Relaxed structures from a DFT study of atomic C adsorbed on Mo(110) precovered with 7.1 CO per nm²

They can include metastable forms and reference structures, such as a clean host or a free molecule. Learned potentials proposed many of the starting structures, and made any amorphous part.

A slab (C9Mo64O8), relaxed in rev-vdW-DF2 with the first 32 atoms held:
81
Lattice="10.9074 0 0 -3.6358 10.2836 0 0 0 22.5" pbc="T T F"
Mo 0 0 6
Mo 2.727 0 6
Mo 5.454 0 6
Mo 8.181 0 6
Mo -0.909 2.571 6
Mo 1.818 2.571 6
Mo 4.545 2.571 6
Mo 7.272 2.571 6
Mo -1.818 5.142 6
Mo 0.909 5.142 6
Mo 3.636 5.142 6
Mo 6.363 5.142 6
Mo -2.727 7.713 6
Mo 0 7.713 6
Mo 2.727 7.713 6
Mo 5.454 7.713 6
Mo 0.909 1.285 8.226
Mo 3.636 1.285 8.226
Mo 6.363 1.285 8.226
Mo 9.089 1.285 8.226
Mo 0 3.856 8.226
Mo 2.727 3.856 8.226
Mo 5.454 3.856 8.226
Mo 8.181 3.856 8.226
Mo -0.909 6.427 8.226
Mo 1.818 6.427 8.226
Mo 4.545 6.427 8.226
Mo 7.272 6.427 8.226
Mo -1.818 8.998 8.226
Mo 0.909 8.998 8.226
Mo 3.636 8.998 8.226
Mo 6.363 8.998 8.226
Mo 8.217 0.021 10.448
Mo 10.894 0.005 10.426
Mo 1.826 2.547 10.423
Mo -0.894 2.578 10.43
Mo 4.528 2.579 10.434
Mo 0.89 5.125 10.447
Mo 9.05 5.123 10.443
Mo 0.022 7.72 10.446
Mo 5.464 0.032 10.507
Mo 7.263 2.58 10.48
Mo 3.639 5.135 10.475
Mo 6.342 5.157 10.466
Mo -2.695 7.737 10.48
Mo 2.727 7.71 10.504
Mo 5.448 7.703 10.487
Mo -0.908 10.273 10.463
Mo 6.309 1.383 12.62
Mo 9.165 1.389 12.641
Mo -0.012 3.767 12.61
Mo 8.179 3.862 12.599
Mo 4.448 6.501 12.613
Mo 0.95 8.922 12.62
Mo -1.83 8.995 12.613
Mo 0.934 1.285 12.66
Mo 3.639 1.258 12.708
Mo 2.762 3.796 12.69
Mo 5.413 3.853 12.693
Mo 1.597 6.127 12.665
Mo 7.141 6.395 12.735
Mo 6.455 8.982 12.738
Mo -1.002 6.406 12.789
Mo 3.867 9.332 12.756
C 2.724 7.714 12.9
C 6.236 5.321 14.138
C 8.214 0.175 14.229
C -1.438 5.044 14.229
C -0.335 7.673 14.228
C 4.617 0.953 14.456
C 2.115 4.41 14.515
C 7.269 8.49 14.533
C 1.477 1.104 14.626
O 8.727 1.047 14.92
O 5.671 4.532 14.896
O 9.289 4.431 15.235
O -0.014 8.205 15.243
O 5.05 0.842 15.536
O 1.835 4.702 15.611
O 7.601 8.328 15.637
O 1.654 1.018 15.767

A slab (C9Mo64O8), relaxed in rev-vdW-DF2 with the first 32 atoms held:
81
Lattice="10.9074 0 0 -3.6358 10.2836 0 0 0 22.5" pbc="T T F"
Mo 0 0 6
Mo 2.727 0 6
Mo 5.454 0 6
Mo 8.181 0 6
Mo -0.909 2.571 6
Mo 1.818 2.571 6
Mo 4.545 2.571 6
Mo 7.272 2.571 6
Mo -1.818 5.142 6
Mo 0.909 5.142 6
Mo 3.636 5.142 6
Mo 6.363 5.142 6
Mo -2.727 7.713 6
Mo 0 7.713 6
Mo 2.727 7.713 6
Mo 5.454 7.713 6
Mo 0.909 1.285 8.226
Mo 3.636 1.285 8.226
Mo 6.363 1.285 8.226
Mo 9.089 1.285 8.226
Mo 0 3.856 8.226
Mo 2.727 3.856 8.226
Mo 5.454 3.856 8.226
Mo 8.181 3.856 8.226
Mo -0.909 6.427 8.226
Mo 1.818 6.427 8.226
Mo 4.545 6.427 8.226
Mo 7.272 6.427 8.226
Mo -1.818 8.998 8.226
Mo 0.909 8.998 8.226
Mo 3.636 8.998 8.226
Mo 6.363 8.998 8.226
Mo 8.186 0.037 10.448
Mo 7.274 2.566 10.421
Mo 0.89 5.107 10.431
Mo 9.077 5.141 10.426
Mo 3.636 5.163 10.439
Mo -2.705 7.697 10.435
Mo -0.902 2.59 10.468
Mo 1.814 2.55 10.456
Mo 4.56 2.574 10.487
Mo 6.343 5.139 10.469
Mo -0.005 7.693 10.456
Mo 2.71 7.722 10.501
Mo 5.469 7.728 10.495
Mo -3.623 10.272 10.459
Mo -0.871 10.277 10.473
Mo 1.837 10.281 10.466
Mo 3.668 1.254 12.634
Mo 9.138 1.36 12.596
Mo 2.746 3.77 12.639
Mo 5.439 3.881 12.622
Mo 1.59 6.115 12.635
Mo 4.443 6.479 12.603
Mo 6.436 8.988 12.612
Mo 0.965 1.276 12.654
Mo 6.309 1.377 12.738
Mo -0.133 3.817 12.741
Mo 8.124 3.874 12.652
Mo -0.97 6.376 12.711
Mo 7.24 6.407 12.697
Mo 0.971 8.935 12.701
Mo -1.796 9.006 12.692
Mo 3.854 9.326 12.752
C 2.725 7.692 12.961
C 1.586 2.97 14.012
C 8.217 0.127 14.266
C 5.473 2.139 14.422
C 6.165 6.824 14.353
C -2.771 9.606 14.365
O 0.507 2.542 14.544
C 0.298 9.58 14.501
C 8.222 3.915 14.697
C -1.445 6.787 14.652
O 8.775 0.866 15.039
O 5.641 6.96 15.396
O 5.141 2.472 15.496
O -3.148 9.807 15.458
O 0.072 9.895 15.601
O 8.258 3.923 15.85
O -1.617 6.949 15.786

A slab (C9Mo64O8), relaxed in rev-vdW-DF2 with the first 32 atoms held:
81
Lattice="10.9074 0 0 -3.6358 10.2836 0 0 0 22.5" pbc="T T F"
Mo 0 0 6
Mo 2.727 0 6
Mo 5.454 0 6
Mo 8.181 0 6
Mo -0.909 2.571 6
Mo 1.818 2.571 6
Mo 4.545 2.571 6
Mo 7.272 2.571 6
Mo -1.818 5.142 6
Mo 0.909 5.142 6
Mo 3.636 5.142 6
Mo 6.363 5.142 6
Mo -2.727 7.713 6
Mo 0 7.713 6
Mo 2.727 7.713 6
Mo 5.454 7.713 6
Mo 0.909 1.285 8.226
Mo 3.636 1.285 8.226
Mo 6.363 1.285 8.226
Mo 9.089 1.285 8.226
Mo 0 3.856 8.226
Mo 2.727 3.856 8.226
Mo 5.454 3.856 8.226
Mo 8.181 3.856 8.226
Mo -0.909 6.427 8.226
Mo 1.818 6.427 8.226
Mo 4.545 6.427 8.226
Mo 7.272 6.427 8.226
Mo -1.818 8.998 8.226
Mo 0.909 8.998 8.226
Mo 3.636 8.998 8.226
Mo 6.363 8.998 8.226
Mo 8.21 0.019 10.447
Mo 10.902 0.007 10.421
Mo 1.825 2.544 10.428
Mo -0.884 2.588 10.405
Mo 4.525 2.577 10.437
Mo 9.048 5.124 10.444
Mo 0.022 7.719 10.447
Mo 5.468 0.027 10.504
Mo 7.263 2.584 10.482
Mo 0.899 5.139 10.453
Mo 3.636 5.137 10.479
Mo 6.34 5.16 10.468
Mo -2.698 7.732 10.478
Mo 2.734 7.72 10.524
Mo 5.443 7.711 10.494
Mo -0.905 10.273 10.465
Mo 6.326 1.398 12.619
Mo -0.049 3.737 12.605
Mo 8.18 3.848 12.612
Mo 4.453 6.485 12.62
Mo 0.937 8.924 12.618
Mo -1.83 8.99 12.612
Mo 0.927 1.286 12.67
Mo 3.64 1.258 12.702
Mo 9.123 1.341 12.668
Mo 2.759 3.797 12.686
Mo 5.412 3.857 12.693
Mo 1.581 6.107 12.695
Mo 7.145 6.383 12.725
Mo 6.466 9.002 12.724
Mo 3.851 9.296 12.709
Mo -1.007 6.403 12.79
C 2.713 7.692 12.895
C 6.226 5.334 14.139
C -0.327 7.666 14.225
C 8.391 0.371 14.273
C -1.451 5.074 14.264
C 4.625 0.959 14.45
C 2.189 4.42 14.534
C 7.242 8.504 14.534
C 1.501 1.105 14.627
O 5.667 4.551 14.906
O 4.202 9.991 15.115
O 0.001 8.21 15.233
O 9.295 4.515 15.3
O 5.055 0.856 15.531
O 1.941 4.714 15.636
O 7.559 8.331 15.641
O 1.688 1.024 15.768

A slab (C9Mo64O8), relaxed in rev-vdW-DF2 with the first 32 atoms held:
81
Lattice="10.9074 0 0 -3.6358 10.2836 0 0 0 22.5" pbc="T T F"
Mo 0 0 6
Mo 2.727 0 6
Mo 5.454 0 6
Mo 8.181 0 6
Mo -0.909 2.571 6
Mo 1.818 2.571 6
Mo 4.545 2.571 6
Mo 7.272 2.571 6
Mo -1.818 5.142 6
Mo 0.909 5.142 6
Mo 3.636 5.142 6
Mo 6.363 5.142 6
Mo -2.727 7.713 6
Mo 0 7.713 6
Mo 2.727 7.713 6
Mo 5.454 7.713 6
Mo 0.909 1.285 8.226
Mo 3.636 1.285 8.226
Mo 6.363 1.285 8.226
Mo 9.089 1.285 8.226
Mo 0 3.856 8.226
Mo 2.727 3.856 8.226
Mo 5.454 3.856 8.226
Mo 8.181 3.856 8.226
Mo -0.909 6.427 8.226
Mo 1.818 6.427 8.226
Mo 4.545 6.427 8.226
Mo 7.272 6.427 8.226
Mo -1.818 8.998 8.226
Mo 0.909 8.998 8.226
Mo 3.636 8.998 8.226
Mo 6.363 8.998 8.226
Mo 2.727 0 10.408
Mo -0.91 2.612 10.444
Mo 4.538 2.575 10.44
Mo 0.909 5.142 10.434
Mo -2.72 7.709 10.441
Mo 2.727 7.671 10.444
Mo 0.014 0.025 10.493
Mo 8.181 0 10.46
Mo 1.828 2.568 10.457
Mo 7.256 2.554 10.466
Mo 3.646 5.128 10.478
Mo 6.362 5.142 10.453
Mo 9.079 5.156 10.478
Mo -0.01 7.716 10.457
Mo 5.469 7.73 10.466
Mo 1.804 10.258 10.493
Mo 1.016 1.25 12.632
Mo 6.477 1.258 12.595
Mo 0.104 3.908 12.622
Mo 1.713 6.376 12.622
Mo 0.801 9.033 12.632
Mo 6.248 9.026 12.595
Mo 3.646 1.271 12.659
Mo 9.321 1.615 12.718
Mo 2.735 3.803 12.68
Mo 5.522 3.791 12.689
Mo -0.918 6.481 12.681
Mo 7.202 6.492 12.689
Mo 3.403 8.669 12.718
Mo -1.83 9.012 12.659
Mo 8.187 4.012 12.772
Mo 4.537 6.272 12.771
C 8.181 0 12.923
C -0.619 2.51 14.221
C 3.87 4.999 14.157
C 8.854 5.284 14.158
C 2.436 7.775 14.221
C 6.29 3.092 14.429
C 6.429 7.187 14.428
C 4.228 0.652 14.51
C -2.429 9.631 14.505
O 3.217 4.271 14.904
O -1.401 6.012 14.905
O 0.065 3.19 14.959
O 1.753 7.097 14.961
O 6.577 2.751 15.511
O 6.139 7.526 15.51
O 4.491 0.361 15.606
O -2.701 9.923 15.598

A slab (C9Mo64O8), relaxed in rev-vdW-DF2 with the first 32 atoms held:
81
Lattice="10.9074 0 0 -3.6358 10.2836 0 0 0 22.5" pbc="T T F"
Mo 0 0 6
Mo 2.727 0 6
Mo 5.454 0 6
Mo 8.181 0 6
Mo -0.909 2.571 6
Mo 1.818 2.571 6
Mo 4.545 2.571 6
Mo 7.272 2.571 6
Mo -1.818 5.142 6
Mo 0.909 5.142 6
Mo 3.636 5.142 6
Mo 6.363 5.142 6
Mo -2.727 7.713 6
Mo 0 7.713 6
Mo 2.727 7.713 6
Mo 5.454 7.713 6
Mo 0.909 1.285 8.226
Mo 3.636 1.285 8.226
Mo 6.363 1.285 8.226
Mo 9.089 1.285 8.226
Mo 0 3.856 8.226
Mo 2.727 3.856 8.226
Mo 5.454 3.856 8.226
Mo 8.181 3.856 8.226
Mo -0.909 6.427 8.226
Mo 1.818 6.427 8.226
Mo 4.545 6.427 8.226
Mo 7.272 6.427 8.226
Mo -1.818 8.998 8.226
Mo 0.909 8.998 8.226
Mo 3.636 8.998 8.226
Mo 6.363 8.998 8.226
Mo 8.188 0.037 10.444
Mo 7.272 2.566 10.419
Mo 0.901 5.113 10.435
Mo 9.068 5.138 10.428
Mo 3.636 5.163 10.439
Mo -2.705 7.694 10.438
Mo 1.816 2.55 10.454
Mo -0.9 2.59 10.463
Mo 4.563 2.574 10.49
Mo 6.341 5.143 10.466
Mo -0.013 7.69 10.459
Mo 2.708 7.725 10.51
Mo 5.469 7.731 10.494
Mo -3.62 10.273 10.464
Mo -0.869 10.277 10.473
Mo 1.837 10.28 10.462
Mo 3.675 1.254 12.639
Mo 9.141 1.364 12.581
Mo 2.747 3.77 12.638
Mo 5.443 3.886 12.624
Mo 1.593 6.12 12.645
Mo 4.461 6.478 12.603
Mo 6.442 8.994 12.617
Mo 0.982 1.266 12.654
Mo 6.319 1.388 12.743
Mo -0.134 3.789 12.693
Mo 8.118 3.908 12.657
Mo -0.985 6.421 12.701
Mo 7.24 6.416 12.711
Mo -1.8 9.005 12.715
Mo 0.969 8.96 12.696
Mo 3.856 9.331 12.749
C 2.731 7.697 12.936
C 1.579 2.982 14.012
C 8.218 0.141 14.262
C 5.534 2.183 14.437
C 6.193 6.836 14.391
C -2.756 9.546 14.416
O 0.515 2.529 14.544
C 0.316 9.615 14.501
C -0.183 6.276 14.563
C 8.418 4.011 14.678
O 8.767 0.867 15.052
O 5.666 6.991 15.427
O 5.223 2.531 15.512
O -3.153 9.745 15.501
O 0.106 9.938 15.602
O 0.228 6.215 15.653
O 8.556 4.045 15.824

A slab (C8Mo64O8), relaxed in rev-vdW-DF2 with the first 32 atoms held:
80
Lattice="10.9074 0 0 -3.6358 10.2836 0 0 0 22.5" pbc="T T F"
Mo 0 0 6
Mo 2.727 0 6
Mo 5.454 0 6
Mo 8.181 0 6
Mo -0.909 2.571 6
Mo 1.818 2.571 6
Mo 4.545 2.571 6
Mo 7.272 2.571 6
Mo -1.818 5.142 6
Mo 0.909 5.142 6
Mo 3.636 5.142 6
Mo 6.363 5.142 6
Mo -2.727 7.713 6
Mo 0 7.713 6
Mo 2.727 7.713 6
Mo 5.454 7.713 6
Mo 0.909 1.285 8.226
Mo 3.636 1.285 8.226
Mo 6.363 1.285 8.226
Mo 9.089 1.285 8.226
Mo 0 3.856 8.226
Mo 2.727 3.856 8.226
Mo 5.454 3.856 8.226
Mo 8.181 3.856 8.226
Mo -0.909 6.427 8.226
Mo 1.818 6.427 8.226
Mo 4.545 6.427 8.226
Mo 7.272 6.427 8.226
Mo -1.818 8.998 8.226
Mo 0.909 8.998 8.226
Mo 3.636 8.998 8.226
Mo 6.363 8.998 8.226
Mo 2.727 0 10.424
Mo 8.181 0 10.361
Mo 4.52 2.589 10.433
Mo -2.702 7.694 10.433
Mo 10.9 0.008 10.48
Mo 7.24 2.538 10.454
Mo -0.913 2.581 10.472
Mo 1.815 2.56 10.481
Mo 0.909 5.142 10.454
Mo 3.643 5.142 10.476
Mo 6.363 5.142 10.458
Mo 9.082 5.142 10.476
Mo 0.003 7.724 10.481
Mo 2.731 7.703 10.472
Mo 5.486 7.746 10.454
Mo 1.825 10.276 10.48
Mo 6.381 1.3 12.595
Mo 9.081 1.283 12.609
Mo 2.701 3.869 12.639
Mo -0.883 6.415 12.639
Mo 3.645 9.001 12.609
Mo 6.345 8.983 12.595
Mo 3.661 1.249 12.666
Mo 1.005 1.291 12.696
Mo -0.004 3.84 12.664
Mo 5.493 3.833 12.705
Mo 8.191 3.932 12.741
Mo 1.821 6.444 12.664
Mo 4.535 6.352 12.741
Mo 7.232 6.45 12.705
Mo -1.843 9.035 12.666
Mo 0.813 8.993 12.696
C -0.706 2.089 14.011
C 2.524 8.195 14.011
C 9.006 5.114 14.147
C 3.72 5.171 14.147
C 6.267 3.151 14.454
C 6.459 7.134 14.454
C 4.117 0.794 14.597
O 0.322 2.576 14.568
O 1.496 7.707 14.568
C -2.298 9.489 14.597
O 3.146 4.441 14.944
O -1.328 5.844 14.944
O 6.548 2.838 15.545
O 6.178 7.447 15.545
O 4.331 0.572 15.715
O -2.513 9.71 15.715
